Relaxed structures: Fm-3m SnTe(110) on P212121 KAs(001)

3 cells of SnTe(110) on 2 of KAs(001), with [001] along [100]; the film is strained by +1.0% and −1.3% in the plane and +0.8% along its normal. The learned potential PET-MAD placed the film on the substrate, for up to three pairs of terminations. DFT then relaxed up to 6 Å on each side of the interface, with the rest of the substrate held and the rest of the film rigid, and the same atoms of each slab alone.

The interface (32 As, 32 K, 30 Sn and 30 Te atoms), relaxed in r2SCAN+rVV10:
124
Lattice="6.4013 0 0 0 13.2668 0 0 0 57.6" pbc="T T F"
K 4.195 2.47 6.584
K 4.195 9.103 6.584
As 1.051 2.151 7.664
As 1.051 8.785 7.664
K 5.985 5.923 8.059
K 5.985 12.556 8.059
As 2.663 0.422 8.508
As 2.663 7.055 8.508
As 5.836 2.9 9.379
As 5.836 9.533 9.379
K 2.613 4.042 9.893
K 2.613 10.675 9.893
As 4.288 1.169 10.256
As 4.288 7.802 10.256
K 1.107 0.986 11.416
K 1.107 7.62 11.416
K 5.315 4.332 12.263
K 5.315 10.965 12.263
As 2.109 4.491 13.425
As 2.109 11.124 13.425
K 3.821 0.719 13.779
K 3.821 7.353 13.779
As 0.594 6.214 14.363
As 0.594 12.848 14.363
As 3.795 3.736 15.117
As 3.795 10.369 15.117
K 0.62 2.598 15.7
K 0.62 9.231 15.7
As 5.31 5.459 16.054
As 5.31 12.092 16.054
K 2.114 5.618 17.217
K 2.114 12.252 17.217
K 4.287 2.302 18.038
K 4.287 8.935 18.038
As 1.091 2.142 19.201
As 1.091 8.776 19.201
K 5.781 5.914 19.555
K 5.781 12.548 19.555
As 2.607 0.419 20.138
As 2.607 7.053 20.138
As 5.807 2.897 20.892
As 5.807 9.531 20.892
K 2.58 4.036 21.476
K 2.58 10.669 21.476
As 4.292 1.174 21.83
As 4.292 7.808 21.83
K 1.087 1.015 22.993
K 1.087 7.648 22.993
K 5.181 11.122 23.73
K 5.401 3.845 24.077
As 1.913 11.14 24.927
K 3.911 7.125 25.091
As 2.217 4.2 25.197
K 3.607 0.712 25.7
As 0.717 6.024 25.823
As 0.402 12.797 26.034
As 3.622 10.14 26.443
As 3.85 3.74 27.027
K 0.276 9.046 27.066
As 5.396 5.556 27.587
As 5.124 11.784 27.593
K 0.704 2.627 27.865
K 2.514 6.746 28.517
K 2.034 11.704 28.633
Sn 4.904 4.84 30.374
Sn 4.553 0.388 30.68
Te 1.093 9.152 30.672
Sn 4.608 9.275 30.665
Te 1.021 0.549 30.825
Te 1.302 4.699 30.854
Te 4.397 7.048 32.74
Te 4.316 11.429 32.729
Te 4.359 2.573 32.848
Sn 1.263 6.983 32.849
Sn 1.173 11.45 32.839
Sn 1.25 2.612 32.983
Te 1.089 0.322 35.205
Sn 4.447 0.451 35.19
Te 1.091 4.832 35.234
Sn 4.463 4.794 35.171
Te 1.086 9.242 35.186
Sn 4.466 9.17 35.204
Sn 1.104 2.588 37.408
Te 4.305 2.588 37.408
Sn 1.104 7.01 37.408
Te 4.305 7.01 37.408
Sn 1.104 11.432 37.408
Te 4.305 11.432 37.408
Te 1.104 0.377 39.667
Sn 4.305 0.377 39.667
Te 1.104 4.799 39.667
Sn 4.305 4.799 39.667
Te 1.104 9.221 39.667
Sn 4.305 9.221 39.667
Sn 1.104 2.588 41.925
Te 4.305 2.588 41.925
Sn 1.104 7.01 41.925
Te 4.305 7.01 41.925
Sn 1.104 11.432 41.925
Te 4.305 11.432 41.925
Te 1.104 0.377 44.184
Sn 4.305 0.377 44.184
Te 1.104 4.799 44.184
Sn 4.305 4.799 44.184
Te 1.104 9.221 44.184
Sn 4.305 9.221 44.184
Sn 1.104 2.588 46.442
Te 4.305 2.588 46.442
Sn 1.104 7.01 46.442
Te 4.305 7.01 46.442
Sn 1.104 11.432 46.442
Te 4.305 11.432 46.442
Te 1.172 0.377 48.841
Te 1.172 4.799 48.841
Te 1.172 9.222 48.841
Sn 4.308 0.386 48.892
Sn 4.308 4.808 48.892
Sn 4.308 9.23 48.892
Sn 0.953 2.592 50.875
Te 4.427 2.598 50.946
Sn 0.953 7.014 50.875
Te 4.427 7.02 50.946
Sn 0.953 11.437 50.875
Te 4.427 11.442 50.946

The strained slab of Fm-3m SnTe(110) alone (30 Sn and 30 Te atoms), relaxed in r2SCAN+rVV10:
60
Lattice="6.4013 0 0 0 13.2668 0 0 0 33.6" pbc="T T F"
Te 1.288 0.376 6.652
Te 1.288 4.798 6.652
Te 1.288 9.22 6.652
Sn 4.199 0.375 6.801
Sn 4.199 4.797 6.801
Sn 4.199 9.22 6.801
Sn 1.188 2.588 8.696
Sn 1.188 7.01 8.696
Sn 1.188 11.432 8.696
Te 4.456 2.586 8.82
Te 4.456 7.009 8.82
Te 4.456 11.431 8.82
Te 1.281 0.373 11.183
Te 1.281 4.796 11.183
Te 1.281 9.218 11.183
Sn 4.26 0.373 11.257
Sn 4.26 4.795 11.257
Sn 4.26 9.217 11.257
Sn 1.216 2.584 13.389
Te 4.417 2.584 13.389
Sn 1.216 7.006 13.389
Te 4.417 7.006 13.389
Sn 1.216 11.428 13.389
Te 4.417 11.428 13.389
Te 1.216 0.373 15.648
Sn 4.417 0.373 15.648
Te 1.216 4.795 15.648
Sn 4.417 4.795 15.648
Te 1.216 9.217 15.648
Sn 4.417 9.217 15.648
Sn 1.216 2.584 17.906
Te 4.417 2.584 17.906
Sn 1.216 7.006 17.906
Te 4.417 7.006 17.906
Sn 1.216 11.428 17.906
Te 4.417 11.428 17.906
Te 1.216 0.373 20.165
Sn 4.417 0.373 20.165
Te 1.216 4.795 20.165
Sn 4.417 4.795 20.165
Te 1.216 9.217 20.165
Sn 4.417 9.217 20.165
Sn 1.216 2.584 22.423
Te 4.417 2.584 22.423
Sn 1.216 7.006 22.423
Te 4.417 7.006 22.423
Sn 1.216 11.428 22.423
Te 4.417 11.428 22.423
Te 1.284 0.373 24.822
Te 1.284 4.795 24.822
Te 1.284 9.218 24.822
Sn 4.42 0.382 24.873
Sn 4.42 4.804 24.873
Sn 4.42 9.227 24.873
Sn 1.065 2.588 26.856
Te 4.539 2.594 26.927
Sn 1.065 7.01 26.856
Te 4.539 7.016 26.927
Sn 1.065 11.433 26.856
Te 4.539 11.438 26.927
